Trigonal Ti3TaAl2N2 from first principles

This crystal was built from Ti3VAl2N2 (P3m1; itself a constructed crystal) by replacing V by Ta.

How was it computed?
We optimised the atoms and lattice with plane-wave r2SCAN in our DFT code, keeping the symmetry. For comparison we relaxed it with PBEsol (our DFT code).

Computing times, on virtual CPUs of a shared AMD EPYC server
Method | k-points | One run
r2SCAN (our DFT code) | 15×15×3 | 68 s on 1 CPU
PBEsol (our DFT code) | 15×15×3 | 38 s on 1 CPU
r2SCAN+SOC (our DFT code) | 15×15×3 | 2.5 min on 1 CPU
OFR2 (VASP) | 15×15×3 | not given
HSE06 (our DFT code) | 12×12×3 | 82 s on 6 CPUs
HISS+SOC (our DFT code) | 12×12×3 | 6 min on 16 CPUs
One run is the wall time to compute the 8-atom cell from scratch, at fixed geometry with those k-points, plus any analysis of its bands, orbitals and charges, which differs between methods.

The resistivity is only the part that phonons cause in a perfect, ordered crystal, by the Boltzmann equation with harmonic phonons and no thermal expansion. In tests, half of 74 compounds measured 1.1 to 2 times r2SCAN's value, or 1.2 to 2.1 times PBEsol's, in part from their defects. A quarter measured more, carbides often several times as much, and a few about a third less than was computed. Spin-orbit coupling is left out, and can matter with Ta: in tests with Ta, W, Re, Ir and Pt, leaving it out put the resistivity 4 to 36% low. The mean over directions is the inverse of the mean conductivity, and is near a polycrystal's value.

What does the calculation predict?
Method | Formation energy (eV/atom) | Volume per atom (Å³) | Resistivity from phonons at 300 K (mean over directions), in μΩ cm | Bulk modulus (GPa)
r2SCAN | −1.174 | 13.24 | 25.5 | n/a
PBEsol | −1.171 | 13.08 | 24.1 | 179

It has no band gap in r2SCAN, and the states at the Fermi level are mainly Ti d. It has none in HSE06 or HISS+SOC either.

What is known of its stability?
At 0 K, r2SCAN finds no imaginary vibration in a supercell of 400 atoms.

Where are the atoms?
The crystal is trigonal (P3m1). Its primitive cell in fractional coordinates:
a, b, c = 2.979, 2.979, 13.778 Å; α, β, γ = 90°, 90°, 120°
N 0.6667 0.3333 0.4183
N 0.6667 0.3333 0.9261
Al 0 0 0.6655
Al 0.3333 0.6667 0.1712
Ti 0 0 0.0099
Ti 0 0 0.3338
Ti 0.3333 0.6667 0.5036
Ta 0.3333 0.6667 0.8295